Relaxed surfaces of Ti3Pt (Pm-3n)

Miller indices refer to the conventional cell with roughly a = 5.0 Å. A slab's termination, or an adsorbate's site, needn't be the most stable one. Unless it was free, the lattice is the bulk crystal's, which may come from another functional.

A (210) slab (16 Pt and 48 Ti atoms, net moment 16.3 μB), relaxed in r2SCAN:
64
Lattice="5.0341 0 0 0 22.513 0 0 0 23.7052" pbc="T T F"
Pt 0 22.322 7.633
Ti 0 4.539 8.073
Ti 0 15.737 8.075
Ti 2.517 0.63 8.266
Ti 2.517 11.867 8.338
Ti 2.517 6.102 8.514
Ti 2.517 17.344 8.503
Pt 2.517 3.412 8.551
Pt 2.517 14.636 8.564
Ti 1.284 8.951 8.709
Ti 3.751 8.951 8.709
Ti 1.264 20.192 8.679
Ti 3.77 20.192 8.679
Ti 0 2.301 9.044
Ti 0 13.553 9.105
Pt 0 6.705 9.519
Pt 0 17.944 9.52
Ti 0 0.026 10.137
Ti 0 11.27 10.125
Ti 2.517 1.604 10.681
Ti 1.256 4.445 10.744
Ti 3.778 4.445 10.744
Ti 2.517 7.217 10.737
Ti 2.517 12.864 10.693
Ti 2.517 18.496 10.716
Pt 2.517 10.138 10.757
Ti 1.258 15.719 10.755
Ti 3.776 15.719 10.755
Pt 2.517 21.388 10.754
Ti 0 9.041 11.373
Ti 0 20.286 11.366
Pt 0 2.244 11.843
Pt 0 13.515 11.862
Ti 0 6.718 12.333
Ti 0 17.986 12.339
Pt 2.517 5.622 12.948
Ti 1.258 0.04 12.95
Ti 3.776 0.04 12.95
Ti 2.517 2.895 13.012
Ti 2.517 8.542 12.968
Ti 1.256 11.314 12.961
Ti 3.778 11.314 12.961
Ti 2.517 14.155 13.024
Pt 2.517 16.885 12.951
Ti 2.517 19.777 12.989
Ti 0 4.489 13.58
Ti 0 15.733 13.568
Pt 0 9.054 14.187
Pt 0 20.328 14.186
Ti 0 2.206 14.601
Ti 0 13.458 14.661
Ti 1.284 6.808 14.996
Ti 3.751 6.808 14.996
Ti 1.264 18.08 15.027
Ti 3.77 18.08 15.027
Pt 2.517 1.123 15.141
Ti 2.517 9.657 15.191
Pt 2.517 12.347 15.154
Ti 2.517 20.928 15.202
Ti 2.517 3.892 15.368
Ti 2.517 15.129 15.44
Ti 0 0.022 15.63
Ti 0 11.22 15.632
Pt 0 15.95 16.072

A (210) slab with F added as an adsorbate (1 F, 16 Pt and 48 Ti atoms, net moment 14 μB), relaxed in r2SCAN with the first 35 atoms held:
65
Lattice="5.0341 0 0 0 22.513 0 0 0 23.7052" pbc="T T F"
Pt 0 22.322 6.383
Ti 0 4.539 6.823
Ti 0 15.737 6.825
Ti 2.517 0.63 7.016
Ti 2.517 11.867 7.088
Pt 2.517 3.412 7.301
Ti 2.517 6.102 7.264
Pt 2.517 14.636 7.314
Ti 2.517 17.344 7.253
Ti 1.264 20.192 7.429
Ti 3.77 20.192 7.429
Ti 1.284 8.951 7.459
Ti 3.751 8.951 7.459
Ti 0 2.301 7.794
Ti 0 13.553 7.855
Pt 0 6.705 8.269
Pt 0 17.944 8.27
Ti 0 0.026 8.887
Ti 0 11.27 8.875
Ti 2.517 1.604 9.431
Ti 2.517 12.864 9.443
Ti 1.256 4.445 9.494
Ti 3.778 4.445 9.494
Ti 2.517 7.217 9.487
Pt 2.517 10.138 9.507
Ti 1.258 15.719 9.505
Ti 3.776 15.719 9.505
Ti 2.517 18.496 9.466
Pt 2.517 21.388 9.504
Ti 0 9.041 10.123
Ti 0 20.286 10.116
Pt 0 2.244 10.593
Pt 0 13.515 10.612
Ti 0 6.718 11.083
Ti 0 17.986 11.089
Ti 1.259 0.045 11.701
Ti 3.775 0.045 11.701
Pt 2.517 5.62 11.682
Ti 2.517 8.531 11.718
Ti 1.255 11.303 11.71
Ti 3.78 11.303 11.71
Pt 2.517 16.884 11.699
Ti 2.517 19.78 11.738
Ti 2.517 2.896 11.757
Ti 2.517 14.157 11.772
Ti 0 4.479 12.312
Ti 0 15.73 12.319
Pt 0 9.029 12.933
Pt 0 20.33 12.934
Ti 0 2.212 13.36
Ti 0 13.451 13.408
Ti 1.267 6.759 13.761
Ti 3.767 6.759 13.761
Ti 1.259 18.07 13.783
Ti 3.775 18.07 13.783
Pt 2.517 1.131 13.891
Ti 2.517 9.639 13.912
Pt 2.517 12.348 13.896
Ti 2.517 20.918 13.951
Ti 2.517 3.884 14.128
Ti 2.517 15.123 14.189
Ti 0 0.02 14.373
Ti 0 11.213 14.377
Pt 0 15.94 14.825
F 2.517 5.772 15.133
